Relaxed structures from a DFT study of these cases:
- the reaction C4H12NOSi* + H2 → C4H13NOSi + H* at a full inhibitor layer of bis(dimethylamino)dimethylsilane (bound by SiMe2(NMe2)2 + H* → SiC4H12N* + C2H7N; 2.3 per nm²) on hydroxylated monoclinic ZrO2(-111), with 4.5 bridging OH per nm²
- H2 adsorbed on a full inhibitor layer of bis(dimethylamino)dimethylsilane (bound by SiMe2(NMe2)2 + H* → SiC4H12N* + C2H7N; 2.3 per nm²) on hydroxylated monoclinic ZrO2(-111), with 4.5 bridging OH per nm²
- the reaction C4H12NSi* + H2 → C4H13NSi + H* at a full inhibitor layer of bis(dimethylamino)dimethylsilane (bound by SiMe2(NMe2)2 + H* → SiC4H12N* + C2H7N; 2.3 per nm²) on hydroxylated monoclinic ZrO2(-111), with 4.5 bridging OH per nm²

They can include metastable forms and reference structures, such as a clean host or a free molecule. Learned potentials proposed many of the starting structures, and made any amorphous part.

A slab (C12H45N3O78Si3Zr36), relaxed in r2SCAN+rVV10 with the first 45 atoms held:
177
Lattice="11.9703 0 0 -4.9808 11.1149 0 0 0 30" pbc="T T F"
H 0.136 2.003 6.001
H 6.455 5.707 6.001
H 0.808 9.414 6
H 7.439 2.711 6.131
H 1.79 6.416 6.131
H -3.862 10.115 6.135
O -0.314 2.757 6.399
O 6.005 6.461 6.4
O 0.357 10.167 6.4
O 7.946 3.331 6.665
O 2.297 7.037 6.664
O -3.355 10.739 6.665
O 10.665 0.424 7.316
O 5.014 4.129 7.315
O -0.636 7.834 7.316
O 4.149 0.677 7.63
O 8.146 0.699 7.563
Zr 9.684 2.355 7.648
O -1.501 4.382 7.631
O 2.496 4.404 7.561
Zr 4.033 6.059 7.648
O -3.155 8.109 7.562
O 4.819 8.087 7.63
Zr -1.617 9.764 7.648
Zr 3.741 2.632 8.046
Zr -1.91 6.337 8.046
Zr 4.411 10.042 8.046
Zr 6.226 0.108 8.101
Zr 0.575 3.813 8.1
Zr 6.894 7.518 8.101
O 1.751 2.014 8.175
O 8.07 5.719 8.178
O 2.42 9.424 8.178
Zr 0.501 0.4 8.405
Zr 6.821 4.106 8.405
Zr 1.17 7.811 8.405
O 5.89 2.14 8.743
O 0.24 5.845 8.743
O 6.559 9.55 8.743
O -0.659 2.231 9.026
O 5.661 5.936 9.027
O 0.01 9.641 9.027
O 8.57 3.07 9.241
O 2.919 6.775 9.241
O -2.731 10.48 9.241
O 3.793 3.005 9.989
O -1.862 6.705 9.989
O 4.471 10.423 9.98
O 6.674 0.18 10.312
O 1.028 3.886 10.308
O 7.347 7.593 10.313
O 0.248 0.315 10.544
O 6.569 4.025 10.539
O 0.914 7.721 10.541
Zr -0.093 5.732 10.846
Zr 6.229 9.438 10.846
Zr 5.554 2.033 10.852
O 4.258 0.466 11.083
O -1.404 4.174 11.067
O 4.917 7.869 11.054
Zr -0.263 2.326 11.167
Zr 6.047 6.035 11.156
Zr 0.393 9.735 11.168
Zr 8.622 3.54 11.264
Zr 2.967 7.239 11.268
Zr -2.681 10.957 11.273
O 9.746 1.728 11.423
O 4.091 5.438 11.405
O -1.571 9.146 11.389
Zr 8.426 0.156 11.562
Zr 2.777 3.866 11.582
Zr -2.876 7.579 11.583
O 1.817 1.862 11.888
O 8.12 5.561 11.895
O 2.468 9.262 11.878
O 7.299 1.992 12.072
O 1.645 5.682 12.085
O -4 9.403 12.084
O 4.579 2.983 12.438
O -1.069 6.696 12.428
O 5.197 10.301 12.421
O -0.195 2.808 13.159
O 6.114 6.488 13.183
O 0.414 10.07 13.206
O 8.914 3.635 13.491
O 3.263 7.311 13.486
O -2.315 11.049 13.486
O 8.107 0.039 13.656
O 2.474 3.729 13.696
O -3.201 7.472 13.687
Zr 1.531 1.755 14.038
Zr 7.837 5.468 14.029
Zr 2.189 9.153 14.017
O 0.212 0.209 14.126
Zr 7.706 2.007 14.338
Zr -3.573 9.5 14.343
Zr 4.571 3.267 14.4
Zr 2.067 5.711 14.379
Zr -1.071 7 14.376
Zr 5.244 10.714 14.356
O 5.701 1.447 14.503
O 6.6 3.861 14.515
O 0.068 5.169 14.546
O 0.964 7.568 14.58
Zr -1.28 3.591 14.722
O 6.453 8.909 14.736
O 9.824 1.614 14.796
O 4.183 5.321 14.829
Zr 5.041 7.289 14.751
Zr -0.597 10.955 14.822
O -1.516 8.973 14.91
O -2.342 5.486 15.106
O 3.998 9.147 15.069
O 3.308 1.734 15.194
O 0.469 2.683 15.707
O 6.787 6.362 15.736
O 1.299 10.193 15.67
H 1.822 10.938 16.015
H 0.997 3.38 16.131
H 7.303 7.024 16.207
O -3.447 10.314 16.232
O 7.724 1.58 16.377
O 2.077 5.321 16.417
H 11.177 0.724 16.805
H 5.48 4.401 16.837
H 7.77 4.241 16.93
H 2.203 7.958 16.941
H 4.155 3.207 17.026
H 4.908 10.606 16.987
N 9.69 3.367 17.198
N 4.096 7.062 17.235
H 9.056 5.378 17.335
H -1.224 8.42 17.255
H 0.458 8.965 17.281
H 3.486 9.092 17.333
N -0.962 10.52 17.327
C 10.299 0.43 17.385
Si 8.948 1.737 17.427
C 4.609 4.121 17.433
H 2.212 2.053 17.54
C 8.665 4.381 17.535
Si 3.295 5.456 17.472
C 3.093 8.102 17.553
Si -2.732 10.682 17.617
C -0.535 9.147 17.683
H 4.67 1.37 17.773
H -0.652 4.579 17.801
H 5.919 0.131 17.881
H -0.371 2.844 17.943
H 5.761 8.205 17.866
H 5.964 6.451 18.028
C 4.869 0.346 18.079
C -1.116 3.623 18.068
C 5.253 7.269 18.127
C 1.946 1.286 18.266
H 10.637 0.18 18.396
H 4.953 3.854 18.436
H 0.888 1.393 18.507
H 8.387 4.315 18.595
H 2.805 8.059 18.611
H -3.211 8.449 18.65
H -0.52 9.019 18.772
C -3.289 9.495 18.953
C 8.213 1.655 19.15
H -1.41 3.68 19.125
H 4.709 0.264 19.163
H 2.51 1.455 19.187
H 7.3 2.248 19.235
C 2.539 5.404 19.185
H 4.939 7.347 19.176
H -4.341 9.697 19.174
H 1.676 6.065 19.278
H 7.949 0.617 19.373
H 2.187 4.383 19.366
H 8.91 1.98 19.927
H -2.732 9.617 19.886
H 3.248 5.645 19.982

A slab (C12H47N3O78Si3Zr36), relaxed in r2SCAN+rVV10 with the first 45 atoms held:
179
Lattice="11.9703 0 0 -4.9808 11.1149 0 0 0 30" pbc="T T F"
H 0.136 2.003 6.001
H 6.455 5.707 6.001
H 0.808 9.414 6
H 7.439 2.711 6.131
H 1.79 6.416 6.131
H -3.862 10.115 6.135
O -0.314 2.757 6.399
O 6.005 6.461 6.4
O 0.357 10.167 6.4
O 7.946 3.331 6.665
O 2.297 7.037 6.664
O -3.355 10.739 6.665
O 10.665 0.424 7.316
O 5.014 4.129 7.315
O -0.636 7.834 7.316
O 4.149 0.677 7.63
O 8.146 0.699 7.563
Zr 9.684 2.355 7.648
O -1.501 4.382 7.631
O 2.496 4.404 7.561
Zr 4.033 6.059 7.648
O -3.155 8.109 7.562
O 4.819 8.087 7.63
Zr -1.617 9.764 7.648
Zr 3.741 2.632 8.046
Zr -1.91 6.337 8.046
Zr 4.411 10.042 8.046
Zr 6.226 0.108 8.101
Zr 0.575 3.813 8.1
Zr 6.894 7.518 8.101
O 1.751 2.014 8.175
O 8.07 5.719 8.178
O 2.42 9.424 8.178
Zr 0.501 0.4 8.405
Zr 6.821 4.106 8.405
Zr 1.17 7.811 8.405
O 5.89 2.14 8.743
O 0.24 5.845 8.743
O 6.559 9.55 8.743
O -0.659 2.231 9.026
O 5.661 5.936 9.027
O 0.01 9.641 9.027
O 8.57 3.07 9.241
O 2.919 6.775 9.241
O -2.731 10.48 9.241
O 3.793 3.009 9.986
O -1.861 6.701 9.992
O 4.474 10.428 9.977
O 6.674 0.18 10.311
O 1.026 3.887 10.309
O 7.35 7.593 10.314
O 0.247 0.315 10.546
O 6.571 4.029 10.538
O 0.912 7.721 10.541
Zr 5.555 2.034 10.848
Zr 6.228 9.437 10.845
Zr -0.095 5.734 10.852
O 4.914 7.869 11.036
O 4.258 0.469 11.074
O -1.403 4.172 11.069
Zr -0.261 2.325 11.176
Zr 6.046 6.038 11.154
Zr 0.389 9.735 11.168
Zr 8.624 3.541 11.266
Zr 2.967 7.243 11.266
Zr -2.68 10.964 11.27
O 9.749 1.726 11.434
O 4.093 5.442 11.412
O -1.574 9.146 11.386
Zr 8.424 0.155 11.557
Zr 2.773 3.866 11.578
Zr -2.869 7.574 11.584
O 1.818 1.867 11.891
O 8.119 5.562 11.9
O 2.461 9.267 11.877
O 7.3 1.996 12.066
O 1.645 5.686 12.084
O -3.998 9.397 12.086
O 4.579 2.989 12.425
O -1.066 6.696 12.444
O 5.177 10.273 12.419
O -0.189 2.821 13.169
O 6.125 6.527 13.18
O 0.398 10.06 13.209
O 8.921 3.635 13.492
O 3.264 7.32 13.478
O -2.295 11.047 13.465
O 8.107 0.048 13.653
O 2.473 3.736 13.689
O -3.187 7.481 13.695
O 0.195 0.21 14.008
Zr 7.842 5.472 14.033
Zr 2.183 9.161 14.013
Zr 1.531 1.744 14.054
Zr 7.702 2.016 14.329
Zr -3.574 9.511 14.303
Zr 5.248 10.728 14.347
Zr 4.572 3.282 14.381
Zr 2.073 5.714 14.364
Zr -1.07 7.001 14.406
O 5.7 1.456 14.486
O 6.599 3.875 14.491
O 0.07 5.171 14.557
O 0.966 7.568 14.569
Zr -1.271 3.588 14.732
Zr 5.043 7.304 14.744
O 9.823 1.614 14.811
O 4.183 5.343 14.823
O 6.478 8.941 14.796
Zr -0.609 10.97 14.824
O -1.532 8.972 14.993
O -2.349 5.476 15.114
O 4.003 9.152 15.052
O 3.322 1.765 15.164
O 0.48 2.67 15.72
O 6.78 6.364 15.742
O 1.281 10.202 15.658
H 1.792 10.944 16.024
H 1.021 3.353 16.148
O -3.381 10.602 16.081
H 7.311 7.006 16.225
O 7.69 1.632 16.372
O 2.079 5.317 16.414
H 11.118 0.616 16.862
H 5.558 4.621 16.867
H 0.013 6.403 16.855
H 2.095 7.955 16.903
H 4.765 10.572 16.896
H 4.337 3.327 16.964
H 7.894 4.314 17.023
H -0.626 6.703 17.114
N 9.752 3.309 17.25
N 4.023 7.126 17.223
H -2.557 7.854 17.228
H 3.341 9.131 17.289
N -0.948 10.733 17.348
C 10.189 0.343 17.372
Si 8.913 1.721 17.429
C 4.696 4.253 17.425
H 9.253 5.357 17.436
H 5.354 1.26 17.54
Si 3.297 5.494 17.467
C 2.979 8.131 17.516
H -0.147 8.782 17.48
Si -2.696 10.323 17.503
H 3.627 1.665 17.603
C 8.803 4.382 17.621
H 5.627 8.355 17.832
C 4.373 0.938 17.909
H -0.504 4.345 17.944
H -0.37 2.585 17.99
H 5.915 6.614 18.03
C -2.92 8.533 18.003
C -0.089 9.731 18.005
H 0.948 10.064 17.98
C -1.05 3.419 18.148
C 5.166 7.4 18.111
H 7.976 8.36 18.127
H 10.451 0.015 18.382
H 5.022 3.963 18.429
H 1.481 1.314 18.553
H 2.688 8.091 18.574
H 8.532 4.314 18.682
C 1.569 0.271 18.861
H -2.44 8.26 18.945
H 4.414 0.911 19.006
C 8.145 1.642 19.138
H -0.38 9.593 19.055
H -4.41 11.031 19.123
H 7.298 2.322 19.24
H -1.359 3.44 19.202
C 2.546 5.41 19.182
H 4.849 7.482 19.16
H 7.766 0.627 19.301
H 1.65 6.027 19.275
H 2.247 4.375 19.378
H 2.178 0.236 19.768
H 8.855 1.851 19.943
H 3.245 5.695 19.973

A slab (C12H47N3O78Si3Zr36), relaxed in r2SCAN+rVV10 with the first 45 atoms held:
179
Lattice="11.9703 0 0 -4.9808 11.1149 0 0 0 30" pbc="T T F"
H 0.136 2.003 6.001
H 6.455 5.707 6.001
H 0.808 9.414 6
H 7.439 2.711 6.131
H 1.79 6.416 6.131
H -3.862 10.115 6.135
O -0.314 2.757 6.399
O 6.005 6.461 6.4
O 0.357 10.167 6.4
O 7.946 3.331 6.665
O 2.297 7.037 6.664
O -3.355 10.739 6.665
O 10.665 0.424 7.316
O 5.014 4.129 7.315
O -0.636 7.834 7.316
O 4.149 0.677 7.63
O 8.146 0.699 7.563
Zr 9.684 2.355 7.648
O -1.501 4.382 7.631
O 2.496 4.404 7.561
Zr 4.033 6.059 7.648
O -3.155 8.109 7.562
O 4.819 8.087 7.63
Zr -1.617 9.764 7.648
Zr 3.741 2.632 8.046
Zr -1.91 6.337 8.046
Zr 4.411 10.042 8.046
Zr 6.226 0.108 8.101
Zr 0.575 3.813 8.1
Zr 6.894 7.518 8.101
O 1.751 2.014 8.175
O 8.07 5.719 8.178
O 2.42 9.424 8.178
Zr 0.501 0.4 8.405
Zr 6.821 4.106 8.405
Zr 1.17 7.811 8.405
O 5.89 2.14 8.743
O 0.24 5.845 8.743
O 6.559 9.55 8.743
O -0.659 2.231 9.026
O 5.661 5.936 9.027
O 0.01 9.641 9.027
O 8.57 3.07 9.241
O 2.919 6.775 9.241
O -2.731 10.48 9.241
O 3.792 3.011 9.987
O -1.861 6.698 9.991
O 4.476 10.432 9.977
O 6.676 0.181 10.311
O 1.025 3.886 10.31
O 7.35 7.596 10.315
O 0.248 0.315 10.546
O 6.57 4.029 10.537
O 0.912 7.721 10.541
Zr 5.556 2.037 10.847
Zr 6.228 9.439 10.843
Zr -0.095 5.733 10.852
O 4.912 7.868 11.026
O 4.261 0.471 11.064
O -1.403 4.171 11.074
Zr -0.257 2.323 11.184
Zr 6.042 6.04 11.152
Zr 0.388 9.737 11.17
Zr 8.624 3.54 11.265
Zr 2.966 7.243 11.265
Zr -2.678 10.976 11.269
O 9.751 1.723 11.44
O 4.092 5.443 11.418
O -1.575 9.149 11.384
Zr 8.423 0.154 11.556
Zr 2.77 3.86 11.585
Zr -2.867 7.576 11.58
O 1.82 1.872 11.896
O 8.114 5.562 11.9
O 2.458 9.268 11.875
O 7.3 1.996 12.067
O 1.644 5.684 12.085
O -3.995 9.401 12.09
O 4.581 2.991 12.429
O -1.069 6.699 12.441
O 5.166 10.253 12.418
O -0.178 2.827 13.172
O 6.123 6.541 13.18
O 0.396 10.062 13.212
O -2.272 11.067 13.441
O 8.914 3.636 13.49
O 3.26 7.322 13.478
O 8.109 0.05 13.653
O 2.473 3.735 13.701
O -3.194 7.487 13.686
O 0.185 0.213 13.934
Zr 7.839 5.479 14.03
Zr 2.182 9.164 14.011
Zr 1.535 1.731 14.083
Zr 7.704 2.013 14.331
Zr -3.571 9.53 14.281
Zr 5.253 10.735 14.341
Zr 4.578 3.291 14.384
Zr 2.065 5.721 14.359
Zr -1.078 7.011 14.401
O 5.706 1.457 14.486
O 6.604 3.879 14.512
O 0.065 5.178 14.543
O 0.957 7.577 14.56
Zr -1.275 3.599 14.716
O 9.834 1.616 14.8
O 4.179 5.352 14.834
Zr 5.04 7.302 14.75
Zr -0.616 10.981 14.828
O 6.507 8.969 14.85
O -1.569 8.981 14.994
O 4.016 9.152 15.041
O -2.352 5.486 15.102
O 3.346 1.79 15.186
O 0.463 2.683 15.725
O 6.778 6.373 15.739
O 1.287 10.197 15.662
O -3.288 10.836 15.945
H 1.809 10.94 16.011
H 0.994 3.38 16.143
H 7.288 7.059 16.183
O 7.721 1.586 16.368
O 2.049 5.375 16.414
H 11.17 0.725 16.826
H 0.014 6.407 16.808
H 5.453 4.502 16.886
H 2.155 8.022 16.922
H 4.114 3.322 16.996
H 7.796 4.266 16.952
H 4.901 10.601 16.968
H -0.652 6.656 17.051
N 9.696 3.353 17.224
N 4.051 7.13 17.23
H -1.011 8.625 17.34
H 3.441 9.161 17.288
N -0.93 10.724 17.326
C 10.283 0.419 17.387
Si 8.937 1.731 17.427
H 9.1 5.376 17.371
Si -2.719 10.87 17.449
C 4.569 4.209 17.455
Si 3.252 5.534 17.484
C 3.049 8.175 17.528
C 8.691 4.384 17.563
H 0.595 9.301 17.58
H 5.897 0.538 17.746
H 4.526 1.635 17.674
H 2.133 2.211 17.825
H 5.71 8.283 17.841
C -0.458 9.42 17.825
H -0.641 4.508 17.918
H -3.263 8.472 17.913
C 4.842 0.651 17.997
H -0.385 2.766 17.963
H 5.922 6.534 18.027
C -1.121 3.547 18.123
C 5.207 7.35 18.117
H 10.601 0.157 18.402
C 1.891 1.313 18.396
C -3.421 9.431 18.416
H 4.882 3.903 18.457
H 7.471 9.583 18.507
H 0.831 1.343 18.647
H 8.405 4.318 18.622
H 2.765 8.153 18.588
H -0.59 9.347 18.912
H 4.746 0.59 19.089
C 8.188 1.636 19.144
H 7.294 2.256 19.239
H -1.428 3.548 19.178
C 2.478 5.506 19.19
H 4.896 7.441 19.167
H 7.889 0.602 19.342
H 2.45 1.339 19.335
H 1.609 6.163 19.26
H 2.134 4.488 19.396
H -3.013 9.349 19.426
H 8.891 1.922 19.932
H 3.178 5.776 19.986

A slab (C12H45N3O78Si3Zr36), relaxed in r2SCAN+rVV10 with the first 45 atoms held:
177
Lattice="11.9703 0 0 -4.9808 11.1149 0 0 0 30" pbc="T T F"
H 0.136 2.003 6.001
H 6.455 5.707 6.001
H 0.808 9.414 6
H 7.439 2.711 6.131
H 1.79 6.416 6.131
H -3.862 10.115 6.135
O -0.314 2.757 6.399
O 6.005 6.461 6.4
O 0.357 10.167 6.4
O 7.946 3.331 6.665
O 2.297 7.037 6.664
O -3.355 10.739 6.665
O 10.665 0.424 7.316
O 5.014 4.129 7.315
O -0.636 7.834 7.316
O 4.149 0.677 7.63
O 8.146 0.699 7.563
Zr 9.684 2.355 7.648
O -1.501 4.382 7.631
O 2.496 4.404 7.561
Zr 4.033 6.059 7.648
O -3.155 8.109 7.562
O 4.819 8.087 7.63
Zr -1.617 9.764 7.648
Zr 3.741 2.632 8.046
Zr -1.91 6.337 8.046
Zr 4.411 10.042 8.046
Zr 6.226 0.108 8.101
Zr 0.575 3.813 8.1
Zr 6.894 7.518 8.101
O 1.751 2.014 8.175
O 8.07 5.719 8.178
O 2.42 9.424 8.178
Zr 0.501 0.4 8.405
Zr 6.821 4.106 8.405
Zr 1.17 7.811 8.405
O 5.89 2.14 8.743
O 0.24 5.845 8.743
O 6.559 9.55 8.743
O -0.659 2.231 9.026
O 5.661 5.936 9.027
O 0.01 9.641 9.027
O 8.57 3.07 9.241
O 2.919 6.775 9.241
O -2.731 10.48 9.241
O 3.792 3.009 9.987
O -1.86 6.7 9.99
O 4.473 10.43 9.978
O 6.674 0.18 10.312
O 1.027 3.886 10.309
O 7.348 7.593 10.312
O 0.247 0.316 10.546
O 6.57 4.028 10.538
O 0.913 7.721 10.541
Zr 5.555 2.036 10.848
Zr -0.091 5.731 10.848
Zr 6.226 9.438 10.844
O 4.913 7.869 11.037
O 4.259 0.469 11.075
O -1.403 4.172 11.068
Zr -0.261 2.325 11.179
Zr 6.044 6.038 11.154
Zr 0.389 9.736 11.169
Zr 8.624 3.541 11.265
Zr 2.966 7.242 11.269
Zr -2.68 10.968 11.27
O 9.75 1.726 11.437
O 4.092 5.442 11.414
O -1.575 9.146 11.386
Zr 8.424 0.155 11.559
Zr 2.773 3.865 11.583
Zr -2.872 7.575 11.576
O 1.818 1.869 11.893
O 8.118 5.561 11.898
O 2.461 9.267 11.879
O 7.301 1.997 12.067
O 1.643 5.684 12.088
O -3.999 9.4 12.082
O 4.579 2.989 12.428
O -1.065 6.696 12.434
O 5.175 10.271 12.419
O -0.186 2.828 13.171
O 6.126 6.528 13.18
O 0.396 10.055 13.211
O 8.923 3.64 13.496
O 3.259 7.318 13.483
O -2.292 11.05 13.462
O 8.108 0.048 13.655
O 2.473 3.735 13.695
O -3.189 7.482 13.683
O 0.193 0.212 13.998
Zr 7.843 5.475 14.032
Zr 2.184 9.16 14.017
Zr 1.532 1.743 14.061
Zr 7.703 2.016 14.331
Zr -3.575 9.512 14.295
Zr 5.249 10.729 14.348
Zr 4.574 3.28 14.385
Zr 2.07 5.712 14.38
Zr -1.07 7.006 14.386
O 5.702 1.456 14.487
O 6.601 3.876 14.492
O 0.067 5.178 14.569
O 0.963 7.57 14.588
Zr -1.271 3.592 14.733
Zr 5.043 7.301 14.746
O 9.826 1.615 14.809
O 4.189 5.342 14.821
O 6.481 8.944 14.798
Zr -0.61 10.967 14.825
O -1.536 8.969 14.985
O -2.346 5.491 15.115
O 4.005 9.151 15.054
O 3.326 1.762 15.172
O 0.48 2.672 15.722
O 6.783 6.366 15.739
O 1.289 10.208 15.657
H 1.801 10.951 16.021
H 1.021 3.357 16.148
O -3.37 10.619 16.062
H 7.314 7.006 16.225
O 7.7 1.628 16.374
O 2.093 5.285 16.416
H 11.135 0.639 16.854
H 5.565 4.585 16.852
H 2.103 7.926 16.906
H 4.79 10.586 16.912
H 4.341 3.293 16.974
H 7.863 4.299 16.995
N 9.74 3.332 17.233
N 4.034 7.103 17.221
H -2.547 7.836 17.25
H 3.347 9.107 17.288
N -0.939 10.668 17.336
C 10.212 0.365 17.374
Si 8.926 1.732 17.427
C 4.707 4.223 17.421
H 9.201 5.371 17.407
H -0.214 8.679 17.39
Si 3.309 5.468 17.466
C 2.988 8.106 17.516
Si -2.699 10.316 17.487
H 5.426 1.143 17.558
C 8.769 4.389 17.595
H 3.716 1.605 17.663
H 5.627 8.34 17.839
C 4.441 0.842 17.932
H -0.529 4.421 17.876
C -0.114 9.609 17.949
H 0.933 9.901 17.925
H -0.364 2.665 17.983
H 5.93 6.6 18.023
H 7.923 8.361 18.033
C -2.966 8.529 17.983
C -1.057 3.491 18.117
C 5.175 7.38 18.111
H 10.483 0.05 18.386
H 5.045 3.943 18.424
H 1.489 1.321 18.507
H 2.699 8.066 18.575
H 8.496 4.32 18.656
C 1.589 0.285 18.838
H 4.496 0.779 19.026
H -2.557 8.272 18.963
H -0.405 9.442 18.995
C 8.165 1.653 19.14
H -4.384 11.047 19.126
H 7.307 2.32 19.24
H -1.359 3.543 19.172
C 2.566 5.385 19.185
H 4.858 7.453 19.161
H 7.804 0.633 19.31
H 1.671 6.003 19.281
H 2.268 4.35 19.381
H 2.215 0.273 19.734
H 8.875 1.879 19.939
H 3.268 5.669 19.974

A slab (C8H34N2O78Si2Zr36), relaxed in r2SCAN+rVV10 with the first 45 atoms held:
160
Lattice="11.9703 0 0 -4.9808 11.1149 0 0 0 30" pbc="T T F"
H 0.136 2.003 6.001
H 6.455 5.707 6.001
H 0.808 9.414 6
H 7.439 2.711 6.131
H 1.79 6.416 6.131
H -3.862 10.115 6.135
O -0.314 2.757 6.399
O 6.005 6.461 6.4
O 0.357 10.167 6.4
O 7.946 3.331 6.665
O 2.297 7.037 6.664
O -3.355 10.739 6.665
O 10.665 0.424 7.316
O 5.014 4.129 7.315
O -0.636 7.834 7.316
O 4.149 0.677 7.63
O 8.146 0.699 7.563
Zr 9.684 2.355 7.648
O -1.501 4.382 7.631
O 2.496 4.404 7.561
Zr 4.033 6.059 7.648
O -3.155 8.109 7.562
O 4.819 8.087 7.63
Zr -1.617 9.764 7.648
Zr 3.741 2.632 8.046
Zr -1.91 6.337 8.046
Zr 4.411 10.042 8.046
Zr 6.226 0.108 8.101
Zr 0.575 3.813 8.1
Zr 6.894 7.518 8.101
O 1.751 2.014 8.175
O 8.07 5.719 8.178
O 2.42 9.424 8.178
Zr 0.501 0.4 8.405
Zr 6.821 4.106 8.405
Zr 1.17 7.811 8.405
O 5.89 2.14 8.743
O 0.24 5.845 8.743
O 6.559 9.55 8.743
O -0.659 2.231 9.026
O 5.661 5.936 9.027
O 0.01 9.641 9.027
O 8.57 3.07 9.241
O 2.919 6.775 9.241
O -2.731 10.48 9.241
O 3.786 3.009 9.986
O -1.855 6.699 9.997
O 4.483 10.451 9.972
O 6.673 0.191 10.302
O 1.03 3.901 10.321
O 7.357 7.59 10.32
O 0.248 0.318 10.546
O 6.571 4.033 10.539
O 0.907 7.715 10.546
Zr 5.555 2.036 10.838
Zr 6.229 9.441 10.843
Zr -0.092 5.733 10.855
O -1.408 4.169 11.044
O 4.918 7.871 10.998
O 4.253 0.468 11.05
Zr -0.263 2.331 11.184
Zr 6.034 6.041 11.165
Zr 2.971 7.258 11.247
Zr 0.388 9.741 11.165
Zr 8.621 3.551 11.275
Zr -2.678 10.97 11.27
O 4.082 5.441 11.4
O -1.568 9.132 11.408
Zr 8.424 0.166 11.547
O 9.761 1.734 11.463
Zr 2.768 3.864 11.596
Zr -2.872 7.562 11.587
O 2.462 9.292 11.841
O 1.807 1.87 11.896
O 8.1 5.565 11.922
O 7.301 2.003 12.063
O 1.647 5.697 12.13
O -3.995 9.394 12.085
O 4.57 2.976 12.415
O 5.157 10.249 12.413
O -1.088 6.617 12.468
O -0.162 2.926 13.18
O 6.088 6.514 13.202
O 0.421 10.111 13.191
O 3.33 7.359 13.381
O -2.271 11.054 13.438
O 8.923 3.651 13.501
O 8.124 0.064 13.648
O 2.452 3.739 13.708
O -3.195 7.49 13.698
O 0.182 0.225 13.901
Zr 2.217 9.185 13.977
Zr 1.548 1.73 14.069
Zr 7.818 5.487 14.054
Zr 7.718 2.026 14.341
Zr 2.133 5.799 14.331
O 0.941 7.606 14.344
Zr -3.593 9.521 14.274
Zr 5.256 10.741 14.337
Zr 4.581 3.259 14.365
Zr -1.057 7.025 14.409
O 5.723 1.435 14.5
O 6.61 3.869 14.518
Zr -1.251 3.603 14.743
O 9.843 1.641 14.809
O 4.179 5.245 14.784
Zr 4.958 7.279 14.78
O 6.487 8.974 14.825
Zr -0.602 10.971 14.809
O 0.205 5.234 14.915
O -1.541 8.964 15.011
O -2.318 5.48 15.086
O 4.012 9.187 15.066
O 3.337 1.778 15.169
O 0.425 2.558 15.734
O 1.288 10.13 15.656
O 6.708 6.384 15.775
O -3.301 10.804 15.938
O 3.042 6.882 16.038
H 1.81 10.857 16.035
H 7.211 7.055 16.249
H 0.961 3.141 16.28
O 7.711 1.628 16.377
H 2.593 7.658 16.392
H 11.092 0.609 16.84
H 7.832 4.291 16.979
H 4.728 10.577 16.963
N 9.722 3.345 17.24
N -0.91 10.835 17.301
C 10.184 0.354 17.395
Si 8.919 1.74 17.446
H 9.163 5.382 17.366
H -2.763 8.169 17.444
Si -2.702 10.652 17.422
H 5.648 1.118 17.512
H 4.028 1.828 17.483
H -0.417 8.783 17.455
C 8.739 4.401 17.576
C 4.614 0.986 17.844
H -0.564 4.451 17.885
H 0.871 9.887 17.924
H -0.398 2.691 18.029
C -0.204 9.72 17.966
C -1.09 3.522 18.134
H 7.72 8.896 18.072
C -3.157 8.963 18.084
H 1.798 1.844 18.217
H 10.484 0.055 18.403
C 1.672 0.835 18.614
H 8.465 4.356 18.638
H 0.614 0.687 18.829
H 4.601 0.986 18.941
H -0.502 9.64 19.018
H -2.826 8.77 19.106
C 8.159 1.679 19.158
H -1.401 3.592 19.185
H 7.787 0.666 19.34
H 7.312 2.359 19.264
H 2.214 0.78 19.562
H 8.879 1.901 19.951
